Relaxed structures: Fd-3m YRh2(110) on R32 Ga7Te10(01-12)

4 cells of YRh2(110) on 1 of Ga7Te10(01-12), with [1-10] along [01-1-1]; the film is strained by −3.4% and −3.9% in the plane and +3.8% along its normal. The learned potential PET-MAD placed the film on the substrate, for up to three pairs of terminations. DFT then relaxed up to 6 Å on each side of the interface, with the rest of the substrate held and the rest of the film rigid, and the same atoms of each slab alone.

The interface (56 Ga, 80 Rh, 80 Te and 40 Y atoms), relaxed in r2SCAN+rVV10:
256
Lattice="10.2237 0 0 0 14.3833 0 0 0 56" pbc="T T F"
Te 0.302 5.993 7.234
Ga 4.647 3.674 8.128
Te 7.864 12.611 8.064
Ga 9.065 10.288 8.344
Te 8.714 2.454 8.475
Te 7.324 8.446 8.456
Te 1.292 10.125 8.731
Te 4.728 0.679 8.836
Ga 9.472 0.109 8.919
Ga 1.19 7.513 8.986
Te 3.774 7.214 9.574
Te 2.015 3.575 9.705
Ga 6.684 1.876 10.052
Te 4.523 11.44 10.205
Te 1.132 13.74 10.511
Ga 6.935 12.198 10.607
Ga 2.994 1.349 10.694
Te 6.25 4.316 10.878
Ga 8.119 8.37 10.918
Ga 3.726 4.992 11.046
Te 10.017 6.6 11.18
Ga 4.259 9.128 11.333
Te 8.829 10.8 11.858
Te 7.218 0.077 11.983
Ga 9.834 0.29 12.523
Te 9.843 2.925 12.574
Te 6.194 7.913 12.69
Te 2.182 9.566 12.968
Te 3.702 1.228 13.198
Ga 1.039 7.192 13.436
Te 3.054 5.436 13.594
Ga 1.985 3.023 13.827
Ga 7.157 10.139 13.817
Te 5.43 11.927 14.439
Te 0.318 13.109 14.439
Ga 8.876 3.023 15.052
Ga 3.703 10.139 15.061
Te 7.806 5.436 15.285
Ga 9.821 7.192 15.443
Te 7.158 1.228 15.68
Te 8.678 9.566 15.911
Te 4.666 7.913 16.188
Te 1.009 2.889 16.308
Ga 1.062 0.242 16.392
Te 3.673 0 16.886
Te 2.024 10.773 17.037
Te 4.481 4.233 17.429
Ga 6.587 9.157 17.522
Te 0.924 6.572 17.684
Ga 6.927 4.984 17.767
Ga 2.798 8.413 18.029
Ga 7.956 1.222 18.115
Ga 3.827 12.176 18.378
Te 9.83 13.764 18.46
Ga 4.167 1.965 18.622
Te 6.273 11.425 18.716
Te 8.73 3.581 19.107
Te 7.081 7.192 19.258
Ga 9.692 7.434 19.753
Te 9.745 10.081 19.836
Te 6.088 0.721 19.956
Te 2.076 2.375 20.234
Te 3.596 8.42 20.464
Ga 0.933 0 20.702
Te 2.948 12.628 20.86
Ga 7.051 2.947 21.083
Ga 1.878 10.214 21.093
Te 5.324 4.735 21.705
Te 0.212 5.918 21.705
Ga 3.597 2.947 22.327
Ga 8.77 10.214 22.317
Te 7.7 12.628 22.551
Ga 9.715 0 22.709
Te 7.052 8.42 22.946
Te 8.572 2.375 23.177
Te 4.56 0.721 23.454
Te 0.903 10.081 23.574
Ga 0.956 7.434 23.658
Te 3.567 7.192 24.152
Te 1.918 3.581 24.303
Te 4.375 11.425 24.695
Ga 6.481 1.965 24.788
Ga 6.821 12.176 25.033
Te 0.818 13.764 24.95
Ga 2.692 1.222 25.295
Ga 7.85 8.413 25.381
Ga 3.721 4.984 25.643
Te 9.724 6.572 25.726
Ga 4.061 9.157 25.888
Te 6.167 4.233 25.982
Te 8.624 10.773 26.373
Te 6.975 0 26.524
Ga 9.586 0.242 27.018
Te 9.639 2.889 27.102
Te 5.982 7.913 27.222
Te 1.97 9.566 27.5
Te 3.49 1.228 27.73
Ga 0.827 7.192 27.968
Te 2.842 5.436 28.125
Ga 6.945 10.139 28.349
Ga 1.772 3.023 28.359
Te 5.218 11.927 28.971
Te 0.106 13.109 28.971
Ga 8.664 3.023 29.583
Ga 3.491 10.139 29.593
Te 7.594 5.436 29.817
Ga 9.609 7.192 29.975
Te 6.946 1.228 30.212
Te 8.466 9.566 30.442
Te 0.83 2.935 30.827
Te 4.424 7.901 30.762
Ga 0.843 0.307 30.861
Te 3.462 14.344 31.296
Te 1.822 10.784 31.579
Ga 6.368 9.107 32.013
Te 4.282 4.297 32.079
Te 0.692 6.503 32.112
Ga 6.769 5.081 32.392
Ga 7.758 1.243 32.612
Ga 2.454 8.364 32.594
Ga 3.602 12.244 32.935
Ga 4.116 1.891 32.98
Te 6.112 11.464 33.087
Te 9.726 13.959 33.082
Te 8.736 3.573 33.503
Te 7.116 7.346 33.872
Te 5.895 0.484 34.273
Te 2.301 1.834 34.98
Ga 2.891 8.633 35.017
Te 10.068 8.899 34.963
Te 2.201 12.12 35.235
Ga 9.743 1.238 35.276
Te 2.814 5.731 35.346
Te 6.065 4.396 35.694
Ga 9.328 5.588 35.797
Ga 8.694 12.886 35.827
Y 6.236 10.206 35.951
Rh 8.625 3.237 36.152
Rh 6.252 7.035 36.353
Rh 3.766 3.307 36.607
Rh 0.928 7.075 36.562
Rh 3.65 10.388 36.576
Rh 8.901 10.491 36.602
Rh 1.141 14.241 36.554
Rh 6.484 14.18 36.637
Y 3.703 0.477 37.519
Y 1.098 2.687 37.664
Y 1.187 9.686 37.748
Rh 7.585 5.155 37.8
Y 4.022 7.822 37.791
Y 8.452 7.955 37.77
Rh 4.995 12.309 37.833
Y 6.261 2.369 37.883
Rh 2.468 5.279 37.869
Rh 2.438 12.347 37.921
Y 8.846 0.581 38.036
Rh 5.031 5.101 38.028
Rh 7.513 12.216 37.975
Rh 10.088 12.382 37.955
Rh 10.104 5.164 38.104
Rh 3.628 3.339 39.291
Rh 8.755 3.308 39.253
Rh 1.168 6.979 39.298
Rh 3.682 10.528 39.284
Rh 8.891 10.521 39.339
Rh 6.245 14.043 39.346
Rh 1.19 14.123 39.333
Rh 6.302 6.889 39.367
Y 6.236 11.178 40.296
Rh 2.419 1.537 40.627
Rh 4.968 1.542 40.594
Rh 10.086 1.525 40.623
Y 1.129 4.179 40.629
Y 6.249 4.202 40.584
Y 3.68 6.067 40.608
Y 8.825 6.075 40.578
Rh 2.436 8.724 40.638
Rh 4.974 8.682 40.641
Y 1.173 11.391 40.609
Y 3.751 13.257 40.559
Rh 7.526 1.514 40.666
Rh 7.563 8.697 40.694
Rh 10.104 8.71 40.651
Y 8.784 13.174 40.674
Rh 3.703 3.328 42.004
Rh 8.815 3.328 42.004
Rh 1.148 6.919 42.004
Rh 6.26 6.919 42.004
Rh 3.703 10.519 42.004
Rh 8.815 10.519 42.004
Rh 1.148 14.111 42.004
Rh 6.26 14.111 42.004
Y 3.703 0.602 43.377
Y 8.814 0.602 43.377
Y 1.146 2.45 43.377
Y 6.258 2.45 43.377
Rh 2.425 5.122 43.379
Rh 4.982 5.122 43.377
Rh 7.537 5.122 43.379
Rh 10.094 5.122 43.377
Y 3.703 7.794 43.377
Y 8.814 7.794 43.377
Y 1.146 9.642 43.377
Y 6.258 9.642 43.377
Rh 2.425 12.314 43.379
Rh 4.982 12.314 43.377
Rh 7.537 12.314 43.379
Rh 10.094 12.314 43.377
Rh 3.703 3.305 44.761
Rh 8.815 3.305 44.761
Rh 1.147 6.94 44.762
Rh 6.259 6.94 44.762
Rh 3.703 10.497 44.761
Rh 8.815 10.497 44.761
Rh 1.147 14.131 44.762
Rh 6.259 14.131 44.762
Y 1.149 4.204 46.049
Y 6.26 4.204 46.049
Y 3.703 6.038 46.045
Y 8.815 6.038 46.045
Y 1.149 11.396 46.049
Y 6.26 11.396 46.049
Y 3.703 13.23 46.045
Y 8.815 13.23 46.045
Rh 2.435 1.52 46.174
Rh 4.99 1.532 46.175
Rh 7.547 1.52 46.174
Rh 10.102 1.532 46.175
Rh 2.435 8.712 46.174
Rh 4.99 8.723 46.175
Rh 7.547 8.712 46.174
Rh 10.102 8.723 46.175
Rh 3.705 3.344 47.509
Rh 8.816 3.344 47.509
Rh 1.149 6.899 47.508
Rh 6.261 6.899 47.508
Rh 3.705 10.536 47.509
Rh 8.816 10.536 47.509
Rh 1.149 14.09 47.508
Rh 6.261 14.09 47.508
Y 3.715 0.457 48.766
Y 8.827 0.457 48.766
Y 1.157 2.591 48.769
Y 6.268 2.591 48.769
Rh 2.436 5.128 48.778
Rh 4.994 5.113 48.777
Rh 7.547 5.128 48.778
Rh 10.105 5.113 48.777
Y 3.715 7.648 48.766
Y 8.827 7.648 48.766
Y 1.157 9.782 48.769
Y 6.268 9.782 48.769
Rh 2.436 12.319 48.778
Rh 4.994 12.305 48.777
Rh 7.547 12.319 48.778
Rh 10.105 12.305 48.777

The strained slab of Fd-3m YRh2(110) alone (80 Rh and 40 Y atoms), relaxed in r2SCAN+rVV10:
120
Lattice="10.2237 0 0 0 14.3833 0 0 0 25.6" pbc="T T F"
Rh 3.707 3.158 6.76
Rh 8.819 3.158 6.76
Rh 1.152 7.106 6.759
Rh 6.263 7.106 6.759
Rh 3.707 10.35 6.76
Rh 8.819 10.35 6.76
Rh 1.152 14.298 6.759
Rh 6.263 14.298 6.759
Y 3.707 0.529 7.777
Y 8.819 0.529 7.777
Y 1.151 2.543 7.779
Y 6.263 2.543 7.779
Y 3.707 7.721 7.777
Y 8.819 7.721 7.777
Y 1.151 9.735 7.779
Y 6.263 9.735 7.779
Rh 2.429 5.132 7.992
Rh 4.986 5.132 7.992
Rh 7.541 5.132 7.992
Rh 10.097 5.132 7.992
Rh 2.429 12.324 7.992
Rh 4.986 12.324 7.992
Rh 7.541 12.324 7.992
Rh 10.097 12.324 7.992
Rh 3.708 3.328 9.371
Rh 8.819 3.328 9.371
Rh 1.151 6.937 9.37
Rh 6.263 6.937 9.37
Rh 3.708 10.52 9.371
Rh 8.819 10.52 9.371
Rh 1.151 14.128 9.37
Rh 6.263 14.128 9.37
Y 1.151 4.203 10.633
Y 6.263 4.203 10.633
Y 3.707 6.062 10.633
Y 8.819 6.062 10.633
Y 1.151 11.395 10.633
Y 6.263 11.395 10.633
Y 3.707 13.253 10.633
Y 8.819 13.253 10.633
Rh 2.43 1.536 10.688
Rh 4.985 1.537 10.689
Rh 7.541 1.536 10.688
Rh 10.097 1.537 10.689
Rh 2.43 8.728 10.688
Rh 4.985 8.728 10.689
Rh 7.541 8.728 10.688
Rh 10.097 8.728 10.689
Rh 3.707 3.337 12.06
Rh 8.818 3.337 12.06
Rh 1.152 6.928 12.061
Rh 6.264 6.928 12.061
Rh 3.707 10.529 12.06
Rh 8.818 10.529 12.06
Rh 1.152 14.12 12.061
Rh 6.264 14.12 12.061
Y 3.706 0.611 13.434
Y 8.818 0.611 13.434
Y 1.15 2.46 13.434
Y 6.262 2.46 13.434
Rh 2.429 5.132 13.435
Rh 4.986 5.131 13.434
Rh 7.54 5.132 13.435
Rh 10.098 5.131 13.434
Y 3.706 7.803 13.434
Y 8.818 7.803 13.434
Y 1.15 9.651 13.434
Y 6.262 9.651 13.434
Rh 2.429 12.323 13.435
Rh 4.986 12.323 13.434
Rh 7.54 12.323 13.435
Rh 10.098 12.323 13.434
Rh 3.707 3.314 14.818
Rh 8.819 3.314 14.818
Rh 1.151 6.949 14.819
Rh 6.263 6.949 14.819
Rh 3.707 10.506 14.818
Rh 8.819 10.506 14.818
Rh 1.151 14.14 14.819
Rh 6.263 14.14 14.819
Y 1.152 4.213 16.105
Y 6.264 4.213 16.105
Y 3.707 6.047 16.102
Y 8.819 6.047 16.102
Y 1.152 11.405 16.105
Y 6.264 11.405 16.105
Y 3.707 13.239 16.102
Y 8.819 13.239 16.102
Rh 2.438 1.529 16.23
Rh 4.994 1.541 16.232
Rh 7.55 1.529 16.23
Rh 10.105 1.541 16.232
Rh 2.438 8.721 16.23
Rh 4.994 8.733 16.232
Rh 7.55 8.721 16.23
Rh 10.105 8.733 16.232
Rh 3.708 3.353 17.566
Rh 8.82 3.353 17.566
Rh 1.153 6.908 17.565
Rh 6.265 6.908 17.565
Rh 3.708 10.545 17.566
Rh 8.82 10.545 17.566
Rh 1.153 14.1 17.565
Rh 6.265 14.1 17.565
Y 3.719 0.466 18.823
Y 8.831 0.466 18.823
Y 1.16 2.6 18.826
Y 6.272 2.6 18.826
Rh 2.439 5.137 18.835
Rh 4.997 5.122 18.834
Rh 7.551 5.137 18.835
Rh 10.109 5.122 18.834
Y 3.719 7.658 18.823
Y 8.831 7.658 18.823
Y 1.16 9.791 18.826
Y 6.272 9.791 18.826
Rh 2.439 12.329 18.835
Rh 4.997 12.314 18.834
Rh 7.551 12.329 18.835
Rh 10.109 12.314 18.834

The interface (56 Ga, 80 Rh, 80 Te and 40 Y atoms), relaxed in r2SCAN+rVV10:
256
Lattice="10.2237 0 0 0 14.3833 0 0 0 56" pbc="T T F"
Te 0.302 5.993 7.04
Ga 4.647 3.674 7.934
Te 7.864 12.611 7.87
Ga 9.065 10.288 8.15
Te 8.714 2.454 8.281
Te 7.324 8.446 8.262
Te 1.292 10.125 8.537
Te 4.728 0.679 8.642
Ga 9.472 0.109 8.725
Ga 1.19 7.513 8.793
Te 3.774 7.214 9.38
Te 2.015 3.575 9.511
Ga 6.684 1.876 9.858
Te 4.523 11.44 10.011
Te 1.132 13.74 10.318
Ga 6.935 12.198 10.413
Ga 2.994 1.349 10.501
Te 6.25 4.316 10.684
Ga 8.119 8.37 10.724
Ga 3.726 4.992 10.853
Te 10.017 6.6 10.986
Ga 4.259 9.128 11.139
Te 8.829 10.8 11.664
Te 7.218 0.077 11.789
Ga 9.834 0.29 12.329
Te 9.843 2.925 12.38
Te 6.194 7.913 12.496
Te 2.182 9.566 12.774
Te 3.702 1.228 13.005
Ga 1.039 7.192 13.242
Te 3.054 5.436 13.4
Ga 1.985 3.023 13.633
Ga 7.157 10.139 13.623
Te 5.43 11.927 14.245
Te 0.318 13.109 14.245
Ga 8.876 3.023 14.858
Ga 3.703 10.139 14.867
Te 7.806 5.436 15.091
Ga 9.821 7.192 15.249
Te 7.158 1.228 15.486
Te 8.678 9.566 15.717
Te 4.666 7.913 15.995
Te 1.009 2.889 16.114
Ga 1.062 0.242 16.198
Te 3.673 0 16.692
Te 2.024 10.773 16.843
Te 4.481 4.233 17.235
Ga 6.587 9.157 17.328
Te 0.924 6.572 17.49
Ga 6.927 4.984 17.573
Ga 2.798 8.413 17.835
Ga 7.956 1.222 17.921
Ga 3.827 12.176 18.184
Te 9.83 13.764 18.266
Ga 4.167 1.965 18.428
Te 6.273 11.425 18.522
Te 8.73 3.581 18.913
Te 7.081 7.192 19.065
Ga 9.692 7.434 19.559
Te 9.745 10.081 19.642
Te 6.088 0.721 19.762
Te 2.076 2.375 20.04
Te 3.596 8.42 20.27
Ga 0.933 0 20.508
Te 2.948 12.628 20.666
Ga 7.051 2.947 20.889
Ga 1.878 10.214 20.899
Te 5.324 4.735 21.511
Te 0.212 5.918 21.511
Ga 3.597 2.947 22.133
Ga 8.77 10.214 22.124
Te 7.7 12.628 22.357
Ga 9.715 0 22.515
Te 7.052 8.42 22.752
Te 8.572 2.375 22.983
Te 4.56 0.721 23.261
Te 0.903 10.081 23.38
Ga 0.956 7.434 23.464
Te 3.567 7.192 23.958
Te 1.918 3.581 24.109
Te 4.375 11.425 24.501
Ga 6.481 1.965 24.594
Ga 6.821 12.176 24.839
Te 0.818 13.764 24.756
Ga 2.692 1.222 25.101
Ga 7.85 8.413 25.187
Ga 3.721 4.984 25.45
Te 9.724 6.572 25.532
Ga 4.061 9.157 25.694
Te 6.167 4.233 25.788
Te 8.624 10.773 26.179
Te 6.975 0 26.331
Ga 9.586 0.242 26.825
Te 9.639 2.889 26.908
Te 5.982 7.913 27.028
Te 1.97 9.566 27.306
Te 3.49 1.228 27.536
Ga 0.827 7.192 27.774
Te 2.842 5.436 27.932
Ga 1.772 3.023 28.165
Ga 6.945 10.139 28.155
Te 5.218 11.927 28.777
Te 0.106 13.109 28.777
Ga 8.664 3.023 29.39
Ga 3.491 10.139 29.399
Te 7.594 5.436 29.623
Ga 9.609 7.192 29.781
Te 6.946 1.228 30.018
Te 8.466 9.566 30.249
Ga 0.899 0.306 30.621
Te 0.815 2.928 30.622
Te 4.473 7.948 30.681
Te 3.53 0.066 31.065
Te 1.772 10.779 31.346
Te 4.322 4.226 31.669
Te 0.797 6.487 32.007
Ga 6.511 9.029 31.985
Ga 6.744 5.039 32.167
Ga 2.479 8.434 32.409
Ga 7.703 1.303 32.458
Ga 3.711 12.173 32.461
Te 9.519 13.766 32.501
Ga 3.967 1.982 32.924
Te 8.547 3.624 33.431
Te 5.884 11.068 33.513
Te 7.264 7.189 33.743
Te 5.792 0.463 34.209
Te 9.327 10.133 34.184
Te 1.74 2.579 34.377
Ga 10.091 6.317 34.628
Te 2.566 13.029 34.667
Ga 0.123 0.289 34.784
Te 2.738 8.538 35.114
Te 5.1 4.673 35.322
Ga 0.227 11.985 35.688
Ga 7.918 1.32 35.791
Rh 6.567 6.718 36.318
Y 7.56 11.527 36.381
Y 7.883 4.231 36.544
Y 5.434 9.048 36.519
Rh 1.384 6.709 36.579
Rh 9.069 13.755 36.69
Y 2.593 4.226 36.843
Rh 3.991 6.725 36.829
Rh 3.922 13.726 36.806
Y 5.2 2.061 36.925
Rh 9.063 6.599 36.873
Y 10.219 9.159 36.877
Rh 6.43 13.891 36.927
Y 2.794 11.055 37.028
Y 0.198 2.104 37.099
Rh 1.393 13.951 37.105
Rh 0.229 4.959 38.221
Rh 5.364 4.952 38.169
Rh 7.769 8.302 38.204
Rh 0.151 11.899 38.172
Rh 5.212 12.028 38.217
Rh 2.847 1.193 38.324
Rh 7.849 1.257 38.301
Rh 2.674 8.356 38.286
Rh 6.539 10.202 39.393
Rh 1.467 3.038 39.533
Rh 4.023 3.133 39.498
Rh 6.572 3.072 39.54
Y 5.282 7.584 39.511
Rh 9.078 10.177 39.522
Y 7.819 12.826 39.459
Rh 9.125 3.093 39.559
Y 2.757 5.746 39.63
Y 7.825 5.691 39.575
Rh 1.434 10.217 39.613
Rh 3.995 10.194 39.586
Y 2.722 12.905 39.642
Y 0.137 0.309 39.657
Y 5.325 0.374 39.673
Y 0.159 7.562 39.662
Rh 5.302 4.869 40.937
Rh 7.806 8.455 40.95
Rh 0.124 12.023 40.924
Rh 5.299 12.004 40.925
Rh 2.767 1.306 40.965
Rh 7.854 1.282 40.974
Rh 0.203 4.838 40.952
Rh 2.736 8.445 40.977
Y 0.177 2.126 42.316
Y 5.289 2.126 42.316
Y 2.732 3.974 42.316
Y 7.844 3.974 42.316
Rh 1.457 6.646 42.316
Rh 4.011 6.646 42.317
Rh 6.569 6.646 42.316
Rh 9.123 6.646 42.317
Y 0.177 9.318 42.316
Y 5.289 9.318 42.316
Y 2.732 11.166 42.316
Y 7.844 11.166 42.316
Rh 1.457 13.838 42.316
Rh 4.011 13.838 42.317
Rh 6.569 13.838 42.316
Rh 9.123 13.838 42.317
Rh 2.733 1.256 43.687
Rh 7.845 1.256 43.687
Rh 0.178 4.847 43.688
Rh 5.29 4.847 43.688
Rh 2.733 8.447 43.687
Rh 7.845 8.447 43.687
Rh 0.178 12.039 43.688
Rh 5.29 12.039 43.688
Y 0.175 0.386 45.106
Y 5.287 0.386 45.106
Rh 1.453 3.049 45.061
Rh 6.565 3.049 45.061
Rh 4.01 3.052 45.062
Rh 9.122 3.052 45.062
Y 2.732 5.715 45.105
Y 7.844 5.715 45.105
Y 0.175 7.577 45.106
Y 5.287 7.577 45.106
Rh 1.453 10.241 45.061
Rh 4.01 10.244 45.062
Rh 6.565 10.241 45.061
Rh 9.122 10.244 45.062
Y 2.732 12.906 45.105
Y 7.844 12.906 45.105
Rh 2.733 1.292 46.409
Rh 7.844 1.292 46.409
Rh 0.179 4.81 46.409
Rh 5.291 4.81 46.409
Rh 2.733 8.484 46.409
Rh 7.844 8.484 46.409
Rh 0.179 12.002 46.409
Rh 5.291 12.002 46.409
Rh 1.455 6.647 47.749
Rh 4.008 6.645 47.749
Rh 6.567 6.647 47.749
Rh 9.119 6.645 47.749
Rh 1.455 13.838 47.749
Rh 4.008 13.837 47.749
Rh 6.567 13.838 47.749
Rh 9.119 13.837 47.749
Y 0.178 2.022 47.991
Y 5.29 2.022 47.991
Y 2.733 4.076 47.986
Y 7.845 4.076 47.986
Y 0.178 9.213 47.991
Y 5.29 9.213 47.991
Y 2.733 11.268 47.986
Y 7.845 11.268 47.986
Rh 2.734 1.449 48.982
Rh 7.846 1.449 48.982
Rh 0.176 4.656 48.981
Rh 5.288 4.656 48.981
Rh 2.734 8.64 48.982
Rh 7.846 8.64 48.982
Rh 0.176 11.848 48.981
Rh 5.288 11.848 48.981

The strained slab of Fd-3m YRh2(110) alone (80 Rh and 40 Y atoms), relaxed in r2SCAN+rVV10:
120
Lattice="10.2237 0 0 0 14.3833 0 0 0 25.6" pbc="T T F"
Y 0.167 1.975 6.77
Y 5.279 1.975 6.77
Y 2.724 4.14 6.77
Y 7.836 4.14 6.77
Rh 1.446 6.65 6.803
Rh 4.002 6.655 6.803
Rh 6.558 6.65 6.803
Rh 9.114 6.655 6.803
Y 0.167 9.166 6.77
Y 5.279 9.166 6.77
Y 2.724 11.332 6.77
Y 7.836 11.332 6.77
Rh 1.446 13.842 6.803
Rh 4.002 13.847 6.803
Rh 6.558 13.842 6.803
Rh 9.114 13.847 6.803
Rh 2.721 1.273 8.03
Rh 7.833 1.273 8.03
Rh 0.165 4.842 8.03
Rh 5.277 4.842 8.03
Rh 2.721 8.464 8.03
Rh 7.833 8.464 8.03
Rh 0.165 12.033 8.03
Rh 5.277 12.033 8.03
Rh 1.441 3.057 9.385
Rh 3.997 3.058 9.384
Rh 6.553 3.057 9.385
Rh 9.109 3.058 9.384
Rh 1.441 10.248 9.385
Rh 3.997 10.249 9.384
Rh 6.553 10.248 9.385
Rh 9.109 10.249 9.384
Y 0.164 0.374 9.494
Y 5.276 0.374 9.494
Y 2.72 5.741 9.494
Y 7.832 5.741 9.494
Y 0.164 7.565 9.494
Y 5.276 7.565 9.494
Y 2.72 12.932 9.494
Y 7.832 12.932 9.494
Rh 2.72 1.259 10.785
Rh 7.832 1.259 10.785
Rh 0.163 4.857 10.785
Rh 5.275 4.857 10.785
Rh 2.72 8.451 10.785
Rh 7.832 8.451 10.785
Rh 0.163 12.048 10.785
Rh 5.275 12.048 10.785
Y 0.162 2.133 12.167
Y 5.274 2.133 12.167
Y 2.718 3.982 12.168
Y 7.83 3.982 12.168
Rh 1.442 6.653 12.168
Rh 3.996 6.653 12.169
Rh 6.554 6.653 12.168
Rh 9.108 6.653 12.169
Y 0.162 9.325 12.167
Y 5.274 9.325 12.167
Y 2.718 11.173 12.168
Y 7.83 11.173 12.168
Rh 1.442 13.845 12.168
Rh 3.996 13.845 12.169
Rh 6.554 13.845 12.168
Rh 9.108 13.845 12.169
Rh 2.718 1.263 13.539
Rh 7.83 1.263 13.539
Rh 0.164 4.854 13.539
Rh 5.276 4.854 13.539
Rh 2.718 8.455 13.539
Rh 7.83 8.455 13.539
Rh 0.164 12.046 13.539
Rh 5.276 12.046 13.539
Rh 1.438 3.056 14.912
Rh 3.995 3.059 14.913
Rh 6.55 3.056 14.912
Rh 9.107 3.059 14.913
Rh 1.438 10.248 14.912
Rh 6.55 10.248 14.912
Rh 3.995 10.251 14.913
Rh 9.107 10.251 14.913
Y 0.16 0.393 14.957
Y 5.272 0.393 14.957
Y 2.718 5.722 14.957
Y 7.83 5.722 14.957
Y 0.16 7.584 14.957
Y 5.272 7.584 14.957
Y 2.718 12.914 14.957
Y 7.83 12.914 14.957
Rh 2.718 1.299 16.261
Rh 7.83 1.299 16.261
Rh 0.164 4.817 16.261
Rh 5.276 4.817 16.261
Rh 2.718 8.491 16.261
Rh 7.83 8.491 16.261
Rh 0.164 12.009 16.261
Rh 5.276 12.009 16.261
Rh 1.44 6.654 17.601
Rh 3.993 6.652 17.601
Rh 6.552 6.654 17.601
Rh 9.105 6.652 17.601
Rh 1.44 13.846 17.601
Rh 3.993 13.844 17.601
Rh 6.552 13.846 17.601
Rh 9.105 13.844 17.601
Y 0.163 2.029 17.843
Y 5.275 2.029 17.843
Y 2.718 4.084 17.838
Y 7.83 4.084 17.838
Y 0.163 9.22 17.843
Y 5.275 9.22 17.843
Y 2.718 11.275 17.838
Y 7.83 11.275 17.838
Rh 2.72 1.456 18.834
Rh 7.832 1.456 18.834
Rh 0.162 4.663 18.833
Rh 5.274 4.663 18.833
Rh 2.72 8.647 18.834
Rh 7.832 8.647 18.834
Rh 0.162 11.855 18.833
Rh 5.274 11.855 18.833
